Relaxed structures from a DFT study of MoOCl4 adsorbed on bare cubic TaN(100), distorted

They can include metastable forms and reference structures, such as a clean host or a free molecule. Learned potentials proposed many of the starting structures, and made any amorphous part.

A slab (4 Cl, 1 Mo, 48 N, 1 O and 48 Ta atoms), relaxed in r2SCAN+rVV10 with the first 32 atoms held:
102
Lattice="12.4087 0 0 0 12.4087 0 0 0 26" pbc="T T F"
N 0 0 5
N 3.102 0 5
N 6.204 0 5
N 9.306 0 5
Ta 1.551 1.551 5
Ta 4.653 1.551 5
Ta 7.755 1.551 5
Ta 10.858 1.551 5
N 0 3.102 5
N 3.102 3.102 5
N 6.204 3.102 5
N 9.306 3.102 5
Ta 1.551 4.653 5
Ta 4.653 4.653 5
Ta 7.755 4.653 5
Ta 10.858 4.653 5
N 0 6.204 5
N 3.102 6.204 5
N 6.204 6.204 5
N 9.306 6.204 5
Ta 1.551 7.755 5
Ta 4.653 7.755 5
Ta 7.755 7.755 5
Ta 10.858 7.755 5
N 0 9.306 5
N 3.102 9.306 5
N 6.204 9.306 5
N 9.306 9.306 5
Ta 1.551 10.858 5
Ta 4.653 10.858 5
Ta 7.755 10.858 5
Ta 10.858 10.858 5
N 4.717 1.355 7.063
N 10.96 1.367 7.123
N 1.575 1.716 7.087
N 7.642 1.729 7.051
N 1.608 4.458 7.105
N 7.788 4.464 7.143
N 10.787 4.77 7.129
N 4.54 4.851 7.114
Ta 9.14 6.205 7.106
N 4.595 7.577 7.082
N 1.583 7.949 7.098
N 7.784 7.934 7.119
Ta 3.345 9.343 7.117
Ta 9.457 9.339 7.119
N 1.626 10.672 7.096
N 10.857 11.052 7.123
Ta 6.407 12.353 7.108
Ta 2.973 0.004 7.185
Ta 9.184 0.073 7.166
Ta 9.398 2.994 7.159
Ta 3.293 3.058 7.2
Ta 6.007 3.128 7.189
Ta 12.321 3.102 7.221
Ta 0.12 6.186 7.171
Ta 2.863 6.203 7.161
Ta 6.285 6.205 7.202
N 10.832 7.586 7.155
Ta 6.066 9.32 7.154
Ta 12.319 9.308 7.217
N 7.819 10.721 7.192
N 4.685 11.037 7.211
Ta 0.193 12.392 7.206
Ta 7.901 1.532 9.239
Ta 1.449 1.61 9.224
Ta 11.005 1.632 9.232
Ta 10.963 4.526 9.236
Ta 1.436 4.567 9.224
Ta 4.777 4.796 9.228
Ta 7.601 4.778 9.246
Ta 7.654 7.613 9.221
Ta 4.772 7.657 9.193
Ta 1.439 7.816 9.206
Ta 11.001 7.843 9.243
Ta 10.975 10.739 9.223
Ta 1.437 10.777 9.213
N 6.212 0.101 9.315
Ta 4.59 1.696 9.265
N 9.298 6.186 9.347
N 3.112 9.263 9.28
N 9.379 12.338 9.333
N 6.233 3.125 9.416
N 9.318 3.147 9.393
N 3.081 3.198 9.426
N 3.05 6.226 9.367
N 6.241 9.275 9.382
N 9.347 9.259 9.357
N 3.089 12.376 9.356
N 12.365 6.178 9.539
Ta 4.768 10.907 9.511
N 12.401 12.403 9.551
Ta 7.691 10.859 9.688
N 0.024 3.094 9.904
N 0.036 9.296 9.88
N 6.195 6.229 9.964
O 7.732 10.661 11.529
Mo 6.274 12.053 11.494
Cl 7.956 1.484 11.69
Cl 4.567 1.558 11.732
Cl 4.521 10.404 11.843
Cl 6.422 12.053 13.869

A slab (4 Cl, 1 Mo, 48 N, 1 O and 48 Ta atoms), relaxed in r2SCAN+rVV10 with the first 32 atoms held:
102
Lattice="12.4087 0 0 0 12.4087 0 0 0 26" pbc="T T F"
N 0 0 5
N 3.102 0 5
N 6.204 0 5
N 9.306 0 5
Ta 1.551 1.551 5
Ta 4.653 1.551 5
Ta 7.755 1.551 5
Ta 10.858 1.551 5
N 0 3.102 5
N 3.102 3.102 5
N 6.204 3.102 5
N 9.306 3.102 5
Ta 1.551 4.653 5
Ta 4.653 4.653 5
Ta 7.755 4.653 5
Ta 10.858 4.653 5
N 0 6.204 5
N 3.102 6.204 5
N 6.204 6.204 5
N 9.306 6.204 5
Ta 1.551 7.755 5
Ta 4.653 7.755 5
Ta 7.755 7.755 5
Ta 10.858 7.755 5
N 0 9.306 5
N 3.102 9.306 5
N 6.204 9.306 5
N 9.306 9.306 5
Ta 1.551 10.858 5
Ta 4.653 10.858 5
Ta 7.755 10.858 5
Ta 10.858 10.858 5
N 4.621 1.335 7.137
N 10.856 1.353 7.131
N 1.651 1.707 7.094
N 7.853 1.724 7.096
Ta 3.335 3.093 7.121
Ta 9.528 3.095 7.14
N 1.659 4.482 7.094
N 7.861 4.469 7.096
N 10.848 4.838 7.122
N 4.623 4.854 7.13
N 4.701 7.567 7.14
N 1.443 7.929 7.089
N 7.724 7.93 7.062
Ta 9.474 9.306 7.117
Ta 12.139 9.294 7.094
N 1.442 10.66 7.08
N 7.731 10.676 7.052
N 4.688 11.038 7.137
Ta 0.161 0.012 7.171
Ta 6.367 0.007 7.22
Ta 6.136 3.094 7.168
Ta 12.36 3.094 7.199
Ta 0.173 6.163 7.153
Ta 2.939 6.248 7.17
Ta 6.373 6.187 7.21
Ta 9.153 6.242 7.198
N 10.86 7.557 7.186
Ta 3.158 9.3 7.183
Ta 6.039 9.305 7.163
N 10.86 11.023 7.177
Ta 2.932 12.354 7.17
Ta 9.163 12.369 7.165
Ta 1.466 1.645 9.209
Ta 4.784 1.634 9.233
Ta 7.653 1.633 9.206
Ta 11.011 1.649 9.232
Ta 1.461 4.539 9.206
Ta 11.001 4.525 9.224
Ta 4.79 4.564 9.23
Ta 7.663 4.551 9.21
Ta 1.679 7.817 9.192
Ta 4.504 7.869 9.237
Ta 4.494 10.746 9.237
Ta 1.656 10.793 9.19
Ta 7.654 10.988 9.241
N 9.334 0.021 9.331
N 0.031 6.22 9.337
Ta 7.692 7.601 9.277
N 0.014 9.306 9.29
N 9.163 9.296 9.304
N 3.11 0.064 9.405
N 3.152 3.101 9.425
N 9.344 3.082 9.415
N 3.112 6.133 9.398
N 9.35 6.128 9.368
N 6.149 9.298 9.381
N 0.027 12.372 9.39
N 6.097 -0.001 9.48
N 6.11 6.198 9.472
Ta 10.822 7.831 9.497
Ta 10.815 10.769 9.675
N 0.042 3.095 9.926
N 6.227 3.098 9.902
N 3.049 9.306 9.918
Mo 9.648 9.325 11.469
O 11.045 10.784 11.51
Cl 7.8 7.573 11.738
Cl 7.768 10.974 11.689
Cl 11.348 7.634 11.826
Cl 9.641 9.485 13.847

A slab (4 Cl, 1 Mo, 48 N, 1 O and 48 Ta atoms), relaxed in r2SCAN+rVV10 with the first 32 atoms held:
102
Lattice="12.4087 0 0 0 12.4087 0 0 0 26" pbc="T T F"
N 0 0 5
N 3.102 0 5
N 6.204 0 5
N 9.306 0 5
Ta 1.551 1.551 5
Ta 4.653 1.551 5
Ta 7.755 1.551 5
Ta 10.858 1.551 5
N 0 3.102 5
N 3.102 3.102 5
N 6.204 3.102 5
N 9.306 3.102 5
Ta 1.551 4.653 5
Ta 4.653 4.653 5
Ta 7.755 4.653 5
Ta 10.858 4.653 5
N 0 6.204 5
N 3.102 6.204 5
N 6.204 6.204 5
N 9.306 6.204 5
Ta 1.551 7.755 5
Ta 4.653 7.755 5
Ta 7.755 7.755 5
Ta 10.858 7.755 5
N 0 9.306 5
N 3.102 9.306 5
N 6.204 9.306 5
N 9.306 9.306 5
Ta 1.551 10.858 5
Ta 4.653 10.858 5
Ta 7.755 10.858 5
Ta 10.858 10.858 5
N 1.496 1.753 7.047
N 4.61 1.377 7.097
N 7.752 1.714 7.123
Ta 9.483 3.107 7.147
Ta 12.204 3.136 7.083
N 7.739 4.461 7.123
N 4.581 4.818 7.099
Ta 2.864 6.202 7.12
Ta 9.122 6.19 7.108
N 4.607 7.556 7.091
N 10.795 7.594 7.124
N 1.601 7.958 7.083
Ta 9.442 9.311 7.125
N 1.607 10.693 7.105
N 7.75 10.671 7.147
N 4.587 11.049 7.109
N 10.841 11.024 7.15
Ta 9.151 12.389 7.104
Ta 0.127 0.025 7.229
Ta 2.898 0.04 7.193
N 10.83 1.389 7.188
Ta 3.23 3.096 7.167
Ta 6.034 3.096 7.199
N 1.508 4.509 7.161
N 10.824 4.849 7.173
Ta 0.127 6.237 7.152
Ta 6.285 6.196 7.21
N 7.753 7.922 7.151
Ta 3.318 9.304 7.159
Ta 6.048 9.302 7.18
Ta 12.313 9.313 7.221
Ta 6.285 12.398 7.214
Ta 1.602 1.394 9.239
Ta 7.604 1.445 9.225
Ta 4.764 1.465 9.22
Ta 4.767 4.712 9.205
Ta 7.614 4.755 9.221
Ta 4.734 7.678 9.206
Ta 7.588 7.654 9.242
Ta 1.401 7.844 9.197
Ta 10.948 7.884 9.222
Ta 1.411 10.741 9.231
Ta 4.744 10.935 9.226
Ta 7.609 10.957 9.238
N 0.115 3.086 9.293
N 3.11 3.133 9.329
N 9.174 3.099 9.313
N 9.25 6.234 9.304
Ta 10.974 10.736 9.252
N 9.254 12.392 9.317
N 3.04 6.198 9.362
N 12.358 6.188 9.394
N 3.112 9.288 9.368
N 9.292 9.313 9.356
N 3.112 12.312 9.424
Ta 10.862 1.666 9.511
N 6.197 3.094 9.542
Ta 10.847 4.564 9.457
N 12.329 12.397 9.476
Ta 1.553 4.676 9.639
N 6.207 9.3 9.555
N 6.162 6.204 9.894
N 6.171 12.396 9.913
N 12.406 9.291 9.951
Mo 12.1 3.17 11.444
O 1.317 4.546 11.413
Cl 1.535 1.461 11.687
Cl 10.411 4.878 11.798
Cl 10.353 1.465 11.852
Cl 12.302 3.235 13.816

A slab (48 N and 48 Ta atoms), relaxed in r2SCAN+rVV10 with the first 32 atoms held:
96
Lattice="12.4087 0 0 0 12.4087 0 0 0 22" pbc="T T F"
N 0 0 5
N 3.102 0 5
N 6.204 0 5
N 9.306 0 5
Ta 1.551 1.551 5
Ta 4.653 1.551 5
Ta 7.755 1.551 5
Ta 10.858 1.551 5
N 0 3.102 5
N 3.102 3.102 5
N 6.204 3.102 5
N 9.306 3.102 5
Ta 1.551 4.653 5
Ta 4.653 4.653 5
Ta 7.755 4.653 5
Ta 10.858 4.653 5
N 0 6.204 5
N 3.102 6.204 5
N 6.204 6.204 5
N 9.306 6.204 5
Ta 1.551 7.755 5
Ta 4.653 7.755 5
Ta 7.755 7.755 5
Ta 10.858 7.755 5
N 0 9.306 5
N 3.102 9.306 5
N 6.204 9.306 5
N 9.306 9.306 5
Ta 1.551 10.858 5
Ta 4.653 10.858 5
Ta 7.755 10.858 5
Ta 10.858 10.858 5
N 4.605 1.325 7.133
N 10.808 1.325 7.133
N 1.712 1.732 7.092
N 7.916 1.731 7.092
Ta 3.377 3.102 7.14
Ta 9.582 3.102 7.141
N 1.713 4.472 7.092
N 7.917 4.473 7.092
N 4.605 4.879 7.133
N 10.808 4.879 7.133
N 4.701 7.529 7.133
N 10.906 7.529 7.134
N 1.389 7.935 7.092
N 7.593 7.936 7.092
Ta 5.928 9.306 7.14
Ta 12.133 9.306 7.14
N 1.39 10.677 7.093
N 7.594 10.676 7.092
N 4.701 11.084 7.133
N 10.906 11.084 7.134
Ta 0.163 0.061 7.175
Ta 6.368 0.06 7.175
Ta 6.201 3.102 7.157
Ta 12.406 3.102 7.156
Ta 0.163 6.143 7.175
Ta 6.367 6.143 7.175
Ta 2.938 6.265 7.175
Ta 9.143 6.265 7.175
Ta 3.105 9.306 7.156
Ta 9.309 9.306 7.156
Ta 2.938 12.348 7.175
Ta 9.143 12.347 7.174
Ta 1.45 1.64 9.205
Ta 7.654 1.641 9.205
Ta 4.805 1.657 9.221
Ta 11.009 1.657 9.221
Ta 4.805 4.547 9.221
Ta 11.009 4.547 9.221
Ta 1.45 4.564 9.205
Ta 7.654 4.564 9.205
Ta 1.651 7.845 9.205
Ta 7.856 7.845 9.205
Ta 4.5 7.861 9.221
Ta 10.705 7.861 9.221
Ta 1.651 10.768 9.205
Ta 4.5 10.751 9.221
Ta 7.856 10.768 9.205
Ta 10.705 10.751 9.221
N 3.114 0.058 9.4
N 9.319 0.057 9.399
N 3.154 3.102 9.402
N 9.358 3.102 9.402
N 3.114 6.146 9.4
N 9.319 6.146 9.4
N 6.191 6.262 9.4
N 12.396 6.262 9.4
N 6.151 9.306 9.402
N 12.356 9.306 9.402
N 6.191 12.351 9.4
N 12.395 12.35 9.4
N 0.043 3.102 9.931
N 6.246 3.102 9.932
N 3.059 9.306 9.932
N 9.263 9.306 9.931

A slab (4 Cl, 1 Mo, 48 N, 1 O and 48 Ta atoms), relaxed in rev-vdW-DF2 with the first 32 atoms held:
102
Lattice="12.4534 0 0 0 12.4534 0 0 0 26.0936" pbc="T T F"
N 0 0 5.018
N 3.113 0 5.018
N 6.226 0 5.018
N 9.339 0 5.018
Ta 1.557 1.557 5.018
Ta 4.67 1.557 5.018
Ta 7.783 1.557 5.018
Ta 10.897 1.557 5.018
N 0 3.113 5.018
N 3.113 3.113 5.018
N 6.226 3.113 5.018
N 9.339 3.113 5.018
Ta 1.557 4.67 5.018
Ta 4.67 4.67 5.018
Ta 7.783 4.67 5.018
Ta 10.897 4.67 5.018
N 0 6.226 5.018
N 3.113 6.226 5.018
N 6.226 6.226 5.018
N 9.339 6.226 5.018
Ta 1.557 7.783 5.018
Ta 4.67 7.783 5.018
Ta 7.783 7.783 5.018
Ta 10.897 7.783 5.018
N 0 9.339 5.018
N 3.113 9.339 5.018
N 6.226 9.339 5.018
N 9.339 9.339 5.018
Ta 1.557 10.897 5.018
Ta 4.67 10.897 5.018
Ta 7.783 10.897 5.018
Ta 10.897 10.897 5.018
N 1.596 1.712 7.135
N 7.827 1.72 7.134
N 1.596 4.5 7.135
N 7.826 4.501 7.133
N 10.902 4.842 7.145
N 7.795 7.948 7.108
N 1.51 7.955 7.128
Ta 9.526 9.347 7.135
N 1.502 10.705 7.122
N 7.79 10.728 7.092
N 4.647 1.361 7.163
N 10.9 1.379 7.154
Ta 3.278 3.107 7.192
Ta 6.113 3.105 7.21
Ta 9.507 3.112 7.203
Ta 12.356 3.106 7.237
N 4.658 4.852 7.153
Ta 0.167 6.215 7.174
Ta 2.962 6.236 7.198
Ta 6.383 6.235 7.218
Ta 9.2 6.248 7.231
N 4.696 7.615 7.165
N 10.906 7.595 7.195
Ta 3.212 9.334 7.229
Ta 6.12 9.333 7.225
Ta 12.236 9.328 7.15
N 4.691 11.057 7.162
N 10.914 11.059 7.199
Ta 0.153 12.445 7.194
Ta 2.956 12.429 7.197
Ta 6.374 12.443 7.233
Ta 9.208 12.432 7.19
Ta 7.706 1.612 9.241
Ta 1.513 4.581 9.246
Ta 7.725 4.601 9.246
Ta 1.663 7.812 9.231
Ta 1.639 10.864 9.231
Ta 1.512 1.624 9.251
Ta 4.752 1.624 9.274
Ta 11.007 1.634 9.268
Ta 4.758 4.599 9.267
Ta 10.992 4.557 9.263
Ta 4.555 7.876 9.278
N 9.207 9.341 9.332
Ta 4.547 10.809 9.278
Ta 7.679 11.008 9.294
N 9.366 0.021 9.38
N 9.378 6.145 9.433
N 0.034 6.23 9.376
Ta 7.732 7.664 9.35
N 0.027 9.339 9.358
N 0.021 12.421 9.435
N 6.131 0.013 9.507
N 3.115 0.052 9.478
N 3.152 3.11 9.543
N 9.361 3.09 9.51
N 3.119 6.166 9.47
N 6.152 6.214 9.49
Ta 10.85 7.844 9.493
N 6.182 9.331 9.463
Ta 10.849 10.809 9.671
N 0.039 3.106 9.8
N 6.244 3.113 9.787
N 3.063 9.341 9.817
Mo 9.644 9.342 11.51
O 11.025 10.808 11.534
Cl 7.788 11.009 11.749
Cl 7.809 7.595 11.811
Cl 11.33 7.64 11.85
Cl 9.664 9.497 13.887

A slab (4 Cl, 1 Mo, 48 N, 1 O and 48 Ta atoms), relaxed in vdW-DF2 with the first 32 atoms held:
102
Lattice="12.7711 0 0 0 12.7711 0 0 0 26.7592" pbc="T T F"
N 0 0 5.146
N 3.193 0 5.146
N 6.385 0 5.146
N 9.578 0 5.146
Ta 1.596 1.596 5.146
Ta 4.789 1.596 5.146
Ta 7.981 1.596 5.146
Ta 11.175 1.596 5.146
N 0 3.193 5.146
N 3.193 3.193 5.146
N 6.385 3.193 5.146
N 9.578 3.193 5.146
Ta 1.596 4.789 5.146
Ta 4.789 4.789 5.146
Ta 7.981 4.789 5.146
Ta 11.175 4.789 5.146
N 0 6.385 5.146
N 3.193 6.385 5.146
N 6.385 6.385 5.146
N 9.578 6.385 5.146
Ta 1.596 7.981 5.146
Ta 4.789 7.981 5.146
Ta 7.981 7.981 5.146
Ta 11.175 7.981 5.146
N 0 9.578 5.146
N 3.193 9.578 5.146
N 6.385 9.578 5.146
N 9.578 9.578 5.146
Ta 1.596 11.175 5.146
Ta 4.789 11.175 5.146
Ta 7.981 11.175 5.146
Ta 11.175 11.175 5.146
N 1.747 1.75 7.314
N 8.158 1.783 7.313
Ta 3.482 3.192 7.321
Ta 9.871 3.177 7.33
N 1.746 4.625 7.311
N 8.184 4.589 7.317
N 7.858 8.142 7.274
N 1.424 8.169 7.312
Ta 9.682 9.53 7.347
Ta 12.44 9.547 7.278
Ta 6.134 9.593 7.333
N 1.409 10.963 7.299
N 7.906 10.982 7.263
N 11.135 11.304 7.345
Ta 0.155 0.026 7.388
Ta 6.547 0.046 7.421
N 4.71 1.367 7.382
N 11.151 1.357 7.377
Ta 0.001 3.178 7.423
Ta 6.388 3.19 7.387
N 4.711 5.017 7.372
N 11.161 4.988 7.351
Ta 0.169 6.334 7.381
Ta 6.558 6.308 7.393
Ta 3.025 6.464 7.384
Ta 9.435 6.452 7.419
N 4.887 7.769 7.376
N 11.166 7.779 7.439
Ta 3.184 9.578 7.395
N 4.848 11.395 7.393
Ta 3.015 12.686 7.383
Ta 9.418 12.702 7.391
Ta 1.522 1.689 9.505
Ta 4.985 1.709 9.537
Ta 7.896 1.701 9.497
Ta 11.394 1.705 9.534
Ta 7.906 4.646 9.503
Ta 11.372 4.639 9.523
Ta 1.511 4.662 9.505
Ta 4.99 4.686 9.526
Ta 1.713 8.049 9.483
Ta 4.58 8.137 9.524
Ta 4.54 11.046 9.538
Ta 1.666 11.105 9.477
Ta 7.841 11.331 9.519
N 3.21 6.34 9.641
N 9.653 6.325 9.634
N 0.036 6.394 9.622
Ta 7.958 7.768 9.553
N 9.461 9.543 9.59
N 6.278 9.586 9.585
N 12.702 9.566 9.552
N 9.6 12.718 9.59
N 3.185 0.047 9.66
N 6.293 0.009 9.734
N 3.279 3.191 9.656
N 9.659 3.16 9.654
N 6.326 6.375 9.699
N 0.011 12.724 9.661
Ta 11.144 8.043 9.914
Ta 11.119 11.073 10.1
N 3.085 9.578 10.24
N 0.083 3.18 10.253
N 6.452 3.189 10.254
Mo 9.911 9.553 11.893
O 11.378 11.095 11.938
Cl 7.951 11.252 12.031
Cl 8.012 7.742 12.081
Cl 11.729 7.829 12.272
Cl 9.864 9.713 14.315

A slab (4 Cl, 1 Mo, 48 N, 1 O and 48 Ta atoms), relaxed in rev-vdW-DF2 with the first 32 atoms held:
102
Lattice="12.4534 0 0 0 12.4534 0 0 0 26.0936" pbc="T T F"
N 0 0 5.018
N 3.113 0 5.018
N 6.226 0 5.018
N 9.339 0 5.018
Ta 1.557 1.557 5.018
Ta 4.67 1.557 5.018
Ta 7.783 1.557 5.018
Ta 10.897 1.557 5.018
N 0 3.113 5.018
N 3.113 3.113 5.018
N 6.226 3.113 5.018
N 9.339 3.113 5.018
Ta 1.557 4.67 5.018
Ta 4.67 4.67 5.018
Ta 7.783 4.67 5.018
Ta 10.897 4.67 5.018
N 0 6.226 5.018
N 3.113 6.226 5.018
N 6.226 6.226 5.018
N 9.339 6.226 5.018
Ta 1.557 7.783 5.018
Ta 4.67 7.783 5.018
Ta 7.783 7.783 5.018
Ta 10.897 7.783 5.018
N 0 9.339 5.018
N 3.113 9.339 5.018
N 6.226 9.339 5.018
N 9.339 9.339 5.018
Ta 1.557 10.897 5.018
Ta 4.67 10.897 5.018
Ta 7.783 10.897 5.018
Ta 10.897 10.897 5.018
N 4.626 1.388 7.139
N 1.528 1.737 7.088
N 7.787 1.721 7.148
Ta 12.28 3.142 7.12
N 7.776 4.482 7.145
N 4.629 4.84 7.144
Ta 9.165 6.219 7.149
N 4.651 7.596 7.139
N 10.845 7.622 7.149
N 1.574 7.97 7.126
Ta 9.191 12.438 7.149
Ta 2.924 0.011 7.201
N 10.874 1.401 7.208
Ta 3.236 3.121 7.187
Ta 6.079 3.105 7.235
Ta 9.517 3.113 7.187
N 1.532 4.536 7.188
N 10.864 4.852 7.188
Ta 0.116 6.237 7.191
Ta 2.913 6.235 7.156
Ta 6.329 6.218 7.242
N 7.78 7.948 7.169
Ta 3.289 9.338 7.182
Ta 6.089 9.337 7.226
Ta 9.469 9.345 7.166
N 1.572 10.727 7.151
N 7.777 10.724 7.166
N 4.628 11.076 7.154
N 10.884 11.06 7.172
Ta 6.318 12.449 7.24
Ta 0.113 0.032 7.26
Ta 12.339 9.345 7.257
Ta 4.761 4.671 9.248
Ta 7.677 4.747 9.248
Ta 1.445 7.833 9.239
Ta 1.605 1.408 9.291
Ta 4.768 1.522 9.258
Ta 7.671 1.478 9.255
N 0.118 3.1 9.329
Ta 7.65 7.736 9.268
Ta 4.723 7.778 9.252
Ta 10.961 7.892 9.255
Ta 1.457 10.82 9.27
Ta 10.983 10.801 9.281
Ta 4.736 10.923 9.269
Ta 7.664 10.954 9.269
N 3.134 3.128 9.39
N 9.233 3.111 9.374
N 3.072 6.225 9.408
N 12.409 6.226 9.449
N 9.3 6.259 9.352
N 9.313 9.345 9.424
N 9.307 12.437 9.367
Ta 10.921 1.653 9.531
Ta 10.904 4.597 9.478
N 3.124 9.331 9.459
N 3.134 12.375 9.451
N 12.388 12.43 9.524
N 6.237 3.107 9.614
N 6.221 9.338 9.648
Ta 1.564 4.706 9.665
N 6.174 6.234 9.745
N 0.012 9.33 9.834
N 6.189 12.442 9.796
Mo 12.19 3.187 11.494
O 1.336 4.569 11.462
Cl 1.556 1.466 11.744
Cl 10.502 4.895 11.84
Cl 10.453 1.472 11.898
Cl 12.386 3.255 13.867

A slab (4 Cl, 1 Mo, 48 N, 1 O and 48 Ta atoms), relaxed in vdW-DF2 with the first 32 atoms held:
102
Lattice="12.7711 0 0 0 12.7711 0 0 0 26.7592" pbc="T T F"
N 0 0 5.146
N 3.193 0 5.146
N 6.385 0 5.146
N 9.578 0 5.146
Ta 1.596 1.596 5.146
Ta 4.789 1.596 5.146
Ta 7.981 1.596 5.146
Ta 11.175 1.596 5.146
N 0 3.193 5.146
N 3.193 3.193 5.146
N 6.385 3.193 5.146
N 9.578 3.193 5.146
Ta 1.596 4.789 5.146
Ta 4.789 4.789 5.146
Ta 7.981 4.789 5.146
Ta 11.175 4.789 5.146
N 0 6.385 5.146
N 3.193 6.385 5.146
N 6.385 6.385 5.146
N 9.578 6.385 5.146
Ta 1.596 7.981 5.146
Ta 4.789 7.981 5.146
Ta 7.981 7.981 5.146
Ta 11.175 7.981 5.146
N 0 9.578 5.146
N 3.193 9.578 5.146
N 6.385 9.578 5.146
N 9.578 9.578 5.146
Ta 1.596 11.175 5.146
Ta 4.789 11.175 5.146
Ta 7.981 11.175 5.146
Ta 11.175 11.175 5.146
N 4.734 1.426 7.331
N 7.998 1.725 7.339
N 1.524 1.823 7.254
Ta 12.558 3.244 7.293
N 1.536 4.655 7.345
N 4.688 4.937 7.319
Ta 2.921 6.382 7.324
Ta 9.392 6.35 7.32
N 4.714 7.764 7.316
N 1.654 8.192 7.298
Ta 9.695 9.629 7.334
N 1.664 11.02 7.322
N 4.705 11.357 7.332
Ta 9.456 12.704 7.316
Ta 2.974 0.059 7.404
N 11.147 1.434 7.401
Ta 3.322 3.172 7.388
Ta 6.207 3.18 7.396
Ta 9.772 3.203 7.365
N 7.967 4.582 7.356
N 11.137 5 7.393
Ta 0.117 6.437 7.366
Ta 6.443 6.368 7.45
N 11.078 7.847 7.356
N 7.998 8.139 7.385
Ta 3.431 9.57 7.371
Ta 6.221 9.555 7.401
N 7.949 10.984 7.4
N 11.193 11.344 7.406
Ta 0.141 0.041 7.456
Ta 12.688 9.593 7.473
Ta 6.446 12.744 7.47
Ta 1.648 1.421 9.525
Ta 4.96 1.466 9.538
Ta 7.823 1.463 9.516
Ta 4.923 4.874 9.507
Ta 7.809 4.9 9.524
Ta 4.886 7.866 9.512
Ta 1.415 8.087 9.499
Ta 11.279 8.146 9.521
Ta 1.441 11.025 9.537
Ta 4.903 11.277 9.542
N 0.126 3.191 9.594
N 9.454 3.185 9.57
N 3.163 3.253 9.555
N 3.111 6.353 9.607
N 9.483 6.397 9.564
Ta 7.776 7.827 9.561
N 3.186 9.55 9.595
N 9.608 9.595 9.607
Ta 11.324 11.039 9.576
Ta 7.815 11.306 9.568
N 9.499 12.759 9.581
N 12.718 6.353 9.652
N 3.215 12.687 9.673
Ta 11.181 1.745 9.841
N 6.369 3.178 9.783
Ta 11.164 4.695 9.79
N 6.394 9.56 9.8
N 12.686 12.766 9.753
Ta 1.61 4.809 9.994
N 6.338 6.372 10.267
N 0.002 9.559 10.294
N 6.363 12.751 10.29
Mo 12.435 3.261 11.836
O 1.373 4.675 11.789
Cl 1.578 1.489 12.039
Cl 10.607 1.503 12.224
Cl 10.692 5.051 12.179
Cl 12.624 3.307 14.256

A slab (48 N and 48 Ta atoms), relaxed in rev-vdW-DF2 with the first 32 atoms held:
96
Lattice="12.4534 0 0 0 12.4534 0 0 0 26.0936" pbc="T T F"
N 0 0 5.018
N 3.113 0 5.018
N 6.226 0 5.018
N 9.339 0 5.018
Ta 1.557 1.557 5.018
Ta 4.67 1.557 5.018
Ta 7.783 1.557 5.018
Ta 10.897 1.557 5.018
N 0 3.113 5.018
N 3.113 3.113 5.018
N 6.226 3.113 5.018
N 9.339 3.113 5.018
Ta 1.557 4.67 5.018
Ta 4.67 4.67 5.018
Ta 7.783 4.67 5.018
Ta 10.897 4.67 5.018
N 0 6.226 5.018
N 3.113 6.226 5.018
N 6.226 6.226 5.018
N 9.339 6.226 5.018
Ta 1.557 7.783 5.018
Ta 4.67 7.783 5.018
Ta 7.783 7.783 5.018
Ta 10.897 7.783 5.018
N 0 9.339 5.018
N 3.113 9.339 5.018
N 6.226 9.339 5.018
N 9.339 9.339 5.018
Ta 1.557 10.897 5.018
Ta 4.67 10.897 5.018
Ta 7.783 10.897 5.018
Ta 10.897 10.897 5.018
N 1.616 1.725 7.135
N 7.843 1.726 7.136
N 1.614 4.501 7.136
N 7.841 4.5 7.136
N 1.498 7.952 7.135
N 7.724 7.951 7.135
N 1.496 10.727 7.135
N 7.723 10.728 7.135
Ta 0.153 0.012 7.194
Ta 6.38 0.013 7.194
N 4.652 1.368 7.159
N 10.88 1.368 7.159
Ta 3.294 3.114 7.206
Ta 6.143 3.113 7.226
Ta 9.521 3.114 7.206
Ta 12.369 3.113 7.226
N 4.653 4.858 7.159
N 10.881 4.858 7.159
Ta 0.153 6.215 7.194
Ta 2.96 6.239 7.193
Ta 6.38 6.214 7.193
Ta 9.187 6.238 7.193
N 4.686 7.595 7.158
N 10.912 7.594 7.157
Ta 3.196 9.339 7.225
Ta 6.045 9.339 7.208
Ta 9.422 9.339 7.225
Ta 12.273 9.338 7.21
N 4.688 11.085 7.158
N 10.914 11.084 7.157
Ta 2.96 12.44 7.193
Ta 9.187 12.44 7.193
Ta 1.474 1.633 9.255
Ta 4.778 1.65 9.275
Ta 7.701 1.634 9.255
Ta 11.004 1.649 9.275
Ta 1.474 4.593 9.255
Ta 4.778 4.576 9.275
Ta 7.702 4.592 9.255
Ta 11.004 4.577 9.275
Ta 1.639 7.861 9.255
Ta 4.564 7.876 9.275
Ta 7.867 7.861 9.255
Ta 10.792 7.876 9.275
Ta 1.639 10.819 9.255
Ta 4.563 10.804 9.275
Ta 7.866 10.819 9.255
Ta 10.791 10.805 9.275
N 3.115 0.041 9.443
N 9.341 0.042 9.443
N 3.115 6.185 9.444
N 9.341 6.185 9.443
N 6.225 6.267 9.444
N 12.452 6.267 9.447
N 6.225 12.413 9.445
N 12.452 12.413 9.446
N 3.143 3.113 9.511
N 9.37 3.113 9.511
N 6.197 9.34 9.513
N 12.425 9.341 9.514
N 0.024 3.113 9.855
N 6.251 3.113 9.857
N 3.09 9.339 9.856
N 9.318 9.34 9.855
